Relaxed point defects in PdCu2Be6 (R-3m)

Each is one defect in a periodic cell, named by the atoms that it adds and removes. Nearby atoms may have rearranged, and its site needn't be the most stable one. Unless it was free, the lattice is the bulk crystal's, which may come from another functional.

One Be vacancy (Be47Cu16Pd8), relaxed in r2SCAN+rVV10:
71
Lattice="8.5707 0 0 -12.856 7.4224 0 -21.4267 12.3707 10.3592" pbc="T T T"
Be 4.285 0 0
Be -6.428 3.711 0
Be -2.143 3.711 0
Cu -2.182 1.26 0.352
Cu 2.182 1.26 0.352
Cu -8.571 4.948 0.359
Cu -4.285 4.903 0.352
Be -11.785 6.804 1.591
Be -5.357 6.804 1.591
Be -12.856 8.66 1.591
Be -5.344 3.085 1.718
Be -3.227 3.085 1.718
Be -1.056 3.078 1.708
Be 1.056 3.078 1.708
Be -6.423 4.968 1.708
Be -2.148 4.968 1.708
Be -9.662 6.798 1.708
Be -7.479 6.798 1.708
Be -8.571 8.674 1.718
Pd -8.571 4.948 3.011
Pd -4.285 4.947 2.981
Pd -15 8.66 2.981
Pd -10.712 8.66 2.981
Be -12.856 7.422 3.345
Be -8.571 7.405 3.451
Be -19.299 11.142 3.451
Be -14.983 11.142 3.451
Cu -10.713 6.185 3.905
Cu -6.428 6.185 3.905
Cu -17.141 9.897 3.91
Cu -12.856 9.896 3.905
Be -4.285 6.187 5.143
Be -13.926 8.04 5.143
Be -11.786 8.04 5.143
Be -9.643 8.038 5.18
Be -7.498 8.038 5.18
Be -14.996 9.897 5.18
Be -10.716 9.897 5.18
Be -20.357 11.753 5.216
Be -18.214 11.755 5.18
Be -16.069 11.755 5.18
Be -13.926 11.753 5.216
Be -21.427 13.606 5.216
Cu -17.141 9.897 6.449
Cu -12.856 9.897 6.454
Cu -23.569 13.608 6.454
Cu -19.284 13.608 6.454
Be -14.983 8.651 6.908
Be -10.729 8.651 6.908
Be -17.141 12.388 6.908
Be -21.427 12.371 7.014
Pd -25.712 14.845 7.348
Pd -19.283 11.133 7.379
Pd -15 11.133 7.379
Pd -21.427 14.846 7.379
Be -17.141 11.119 8.641
Be -28.939 16.708 8.641
Be -22.485 16.708 8.641
Be -18.233 12.995 8.651
Be -16.05 12.995 8.651
Be -23.564 14.825 8.651
Be -19.289 14.825 8.651
Be -26.768 16.715 8.651
Be -24.656 16.715 8.651
Be -12.856 11.134 8.768
Be -22.498 12.989 8.768
Be -20.355 12.989 8.768
Cu -25.712 14.845 10
Cu -21.427 14.89 10.008
Cu -32.101 18.534 10.008
Cu -27.894 18.534 10.008
